Relaxed surfaces of MgSi2P2Cl2 (R-3m)

Miller indices refer to the conventional cell with roughly a = 3.5 Å, c = 41.0 Å. A slab's termination, or an adsorbate's site, needn't be the most stable one. Unless it was free, the lattice is the bulk crystal's, which may come from another functional.

A (0001) slab (2 Cl, 1 Mg, 2 P and 2 Si atoms), relaxed in r2SCAN+rVV10 with the first 3 atoms held:
7
Lattice="3.5523 0 0 -1.7762 3.0764 0 0 0 24.6988" pbc="T T F"
Cl 0 2.051 9.946
P 1.776 1.025 13.251
Si 0 2.051 14.229
Cl 0 0 7.157
Mg 1.776 1.025 8.552
Si 0 2.051 16.559
P 0 0 17.533

A (0 1 -1 11) slab (20 Cl, 10 Mg, 20 P and 20 Si atoms), relaxed in r2SCAN+rVV10:
70
Lattice="3.5523 0 0 0 35.4686 0 0 0 26.3788" pbc="T T F"
Cl 0 23.771 6.939
Cl 0 20.445 7.038
Mg 1.776 22.24 7.318
P 1.776 14.97 7.553
P 0 32.733 7.621
Si 0 13.839 8.068
Si 1.776 31.586 8.098
P 1.776 10.529 8.371
P 0 28.262 8.358
Si 0 11.752 9.121
Si 1.776 29.482 9.116
Cl 0 3.86 9.371
Cl 1.776 18.278 9.409
Mg 0 19.995 9.508
Cl 0 0.556 9.62
Cl 1.776 21.731 9.707
Mg 1.776 2.356 9.831
P 0 7.815 10.171
Si 1.776 9.216 10.211
P 1.776 25.539 10.168
Si 0 26.941 10.193
P 0 12.198 11.375
P 1.776 29.925 11.375
Si 1.776 10.859 11.839
Cl 0 16.188 11.789
Si 0 28.581 11.826
Mg 1.776 17.92 11.901
Cl 0 19.651 12.016
Cl 1.776 33.915 11.98
Mg 0 0.172 12.086
Cl 1.776 1.924 12.254
P 1.776 5.746 12.367
Si 0 7.167 12.35
P 0 23.491 12.384
Si 1.776 24.907 12.354
Si 0 8.856 14.028
P 1.776 10.278 14.012
Si 1.776 26.586 14.025
P 0 28.002 13.995
Cl 1.776 14.1 14.125
Mg 0 15.852 14.293
Cl 1.776 17.577 14.399
Cl 0 31.841 14.363
Si 1.776 5.165 14.54
Mg 1.776 33.572 14.477
Si 0 22.911 14.553
Cl 0 35.305 14.59
P 0 3.826 15.004
P 1.776 21.567 15.004
Si 1.776 6.807 16.168
P 0 8.209 16.208
Si 0 24.551 16.186
P 1.776 25.953 16.211
Mg 1.776 13.668 16.547
Cl 1.776 29.761 16.672
Cl 0 15.468 16.759
Mg 0 31.498 16.871
Cl 0 12.163 17.008
Cl 1.776 33.214 16.97
Si 0 4.272 17.258
Si 1.776 22.01 17.262
P 1.776 5.494 18.008
P 0 23.23 18.021
Si 0 2.184 18.31
Si 1.776 19.907 18.281
P 1.776 1.053 18.826
P 0 18.759 18.758
Mg 1.776 29.252 19.061
Cl 0 31.047 19.341
Cl 0 27.721 19.44

A (1 0 -1 10) slab (10 Cl, 5 Mg, 10 P and 10 Si atoms), relaxed in r2SCAN+rVV10 with the first 13 atoms held:
35
Lattice="3.5523 0 0 0 17.1003 0 0 0 28.3798" pbc="T T F"
P 0 15.682 12.084
Si 0 11.803 12.427
Cl 1.776 6.531 12.534
Cl 0 3.687 13.384
Si 1.776 15.515 13.491
P 1.776 11.636 13.834
Mg 0 6.031 14.19
P 1.776 0.426 14.546
Si 1.776 13.648 14.889
Cl 0 8.376 14.996
Cl 1.776 5.531 15.846
Si 0 0.259 15.952
P 0 13.481 16.296
P 0 9.97 6.396
Cl 1.776 2.204 7.59
Si 1.776 10.348 7.577
Mg 0 2.355 9.147
P 1.776 13.434 9.687
Si 1.776 11.123 9.782
Cl 0 4.66 10.026
Cl 1.776 1.802 10.876
P 0 10.176 10.874
Si 0 13.666 11.087
Mg 1.776 4.15 11.704
Mg 1.776 7.913 16.676
Si 0 15.497 17.292
P 0 1.887 17.506
Cl 1.776 10.26 17.504
Cl 0 7.402 18.354
Si 1.776 0.94 18.597
P 1.776 15.728 18.692
Mg 0 9.708 19.233
Si 1.776 1.714 20.803
Cl 1.776 9.858 20.789
P 0 2.092 21.984

A (01-18) slab (10 Cl, 5 Mg, 10 P and 10 Si atoms), relaxed in r2SCAN+rVV10:
35
Lattice="3.5523 0 0 0 15.9551 0 0 0 26.0737" pbc="T T F"
P 1.776 4.563 6.487
Si 0 3.5 7.132
Cl 1.776 11.476 7.229
Cl 1.776 8.201 7.821
Mg 0 10.018 7.828
P 1.776 0.252 7.883
Si 0 1.572 8.452
Si 1.776 15.172 9.892
P 0 13.781 10.079
Mg 1.776 8.115 10.32
Cl 0 9.862 10.268
Cl 0 6.395 10.5
P 0 2.344 10.619
Si 1.776 1.082 11.263
Si 0 13.487 12.336
P 1.776 12.091 12.578
Cl 1.776 8.183 12.857
Mg 0 6.464 13.037
Cl 1.776 4.745 13.216
P 1.776 0.837 13.495
Si 0 15.396 13.738
Si 1.776 11.846 14.811
P 0 10.584 15.455
Cl 0 6.534 15.574
Cl 0 3.066 15.806
Mg 1.776 4.813 15.754
P 0 15.102 15.995
Si 1.776 13.711 16.181
Si 0 11.357 17.621
Mg 0 2.911 18.246
P 1.776 12.676 18.191
Cl 1.776 4.727 18.253
Cl 1.776 1.452 18.845
Si 0 9.428 18.942
P 1.776 8.366 19.587
